Relaxed structures: BaAlGaPo4

In BaAlGaPo4, every Ba atom was replaced by Ca or Sr. Each began in the structure of BaAlGaPo4, and the atoms and the lattice relaxed within its symmetry.

BaAlGaPo4 (I222), relaxed in HSE06 (our DFT code):
{"group": "I222", "cell": {"a": 6.893, "b": 8.774, "c": 8.836}, "sites": [["Al", "2c", 0, 0, 0.5], ["Ba", "2a", 0, 0, 0], ["Ga", "2d", 0, 0.5, 0], ["Po", "8k", 0.2489, 0.171, 0.6703]]}

BaAlGaPo4 (I222), relaxed in vdW-DF-cx (VASP):
{"group": "I222", "cell": {"a": 6.848, "b": 8.575, "c": 8.639}, "sites": [["Al", "2c", 0, 0, 0.5], ["Ba", "2a", 0, 0, 0], ["Ga", "2d", 0, 0.5, 0], ["Po", "8k", 0.2491, 0.1781, 0.6773]]}

BaAlGaPo4 (I222), relaxed in TM (VASP):
{"group": "I222", "cell": {"a": 6.817, "b": 8.62, "c": 8.681}, "sites": [["Al", "2c", 0, 0, 0.5], ["Ba", "2a", 0, 0, 0], ["Ga", "2d", 0, 0.5, 0], ["Po", "8k", 0.2489, 0.1758, 0.6749]]}

BaAlGaPo4 (I222), relaxed in HISS (our DFT code):
{"group": "I222", "cell": {"a": 6.878, "b": 8.766, "c": 8.814}, "sites": [["Al", "2c", 0, 0, 0.5], ["Ba", "2a", 0, 0, 0], ["Ga", "2d", 0, 0.5, 0], ["Po", "8k", 0.2495, 0.17, 0.6691]]}

CaAlGaPo4 (I222), relaxed in PBEsol (our DFT code):
{"group": "I222", "cell": {"a": 6.799, "b": 8.158, "c": 8.199}, "sites": [["Al", "2c", 0, 0, 0.5], ["Ca", "2a", 0, 0, 0], ["Ga", "2d", 0, 0.5, 0], ["Po", "8k", 0.249, 0.1871, 0.686]]}

CaAlGaPo4 (I222), relaxed in r2SCAN (our DFT code):
{"group": "I222", "cell": {"a": 6.887, "b": 8.343, "c": 8.399}, "sites": [["Al", "2c", 0, 0, 0.5], ["Ca", "2a", 0, 0, 0], ["Ga", "2d", 0, 0.5, 0], ["Po", "8k", 0.2491, 0.181, 0.6793]]}

CaAlGaPo4 (I222), relaxed in TM (VASP):
{"group": "I222", "cell": {"a": 6.803, "b": 8.153, "c": 8.191}, "sites": [["Al", "2c", 0, 0, 0.5], ["Ca", "2a", 0, 0, 0], ["Ga", "2d", 0, 0.5, 0], ["Po", "8k", 0.2487, 0.1865, 0.6855]]}

CaAlGaPo4 (I222), relaxed in HISS (our DFT code):
{"group": "I222", "cell": {"a": 6.849, "b": 8.323, "c": 8.381}, "sites": [["Al", "2c", 0, 0, 0.5], ["Ca", "2a", 0, 0, 0], ["Ga", "2d", 0, 0.5, 0], ["Po", "8k", 0.2495, 0.1796, 0.6779]]}

SrAlGaPo4 (I222), relaxed in vdW-DF-cx (VASP):
{"group": "I222", "cell": {"a": 6.84, "b": 8.359, "c": 8.411}, "sites": [["Al", "2c", 0, 0, 0.5], ["Ga", "2d", 0, 0.5, 0], ["Po", "8k", 0.2491, 0.1831, 0.6822], ["Sr", "2a", 0, 0, 0]]}

SrAlGaPo4 (I222), relaxed in r2SCAN+rVV10 (our DFT code):
{"group": "I222", "cell": {"a": 6.865, "b": 8.451, "c": 8.503}, "sites": [["Al", "2c", 0, 0, 0.5], ["Ga", "2d", 0, 0.5, 0], ["Po", "8k", 0.2492, 0.1785, 0.6774], ["Sr", "2a", 0, 0, 0]]}

SrAlGaPo4 (I222), relaxed in TM (VASP):
{"group": "I222", "cell": {"a": 6.817, "b": 8.362, "c": 8.401}, "sites": [["Al", "2c", 0, 0, 0.5], ["Ga", "2d", 0, 0.5, 0], ["Po", "8k", 0.2487, 0.1816, 0.6806], ["Sr", "2a", 0, 0, 0]]}

SrAlGaPo4 (I222), relaxed in HISS (our DFT code):
{"group": "I222", "cell": {"a": 6.863, "b": 8.525, "c": 8.569}, "sites": [["Al", "2c", 0, 0, 0.5], ["Ga", "2d", 0, 0.5, 0], ["Po", "8k", 0.2494, 0.1751, 0.674], ["Sr", "2a", 0, 0, 0]]}
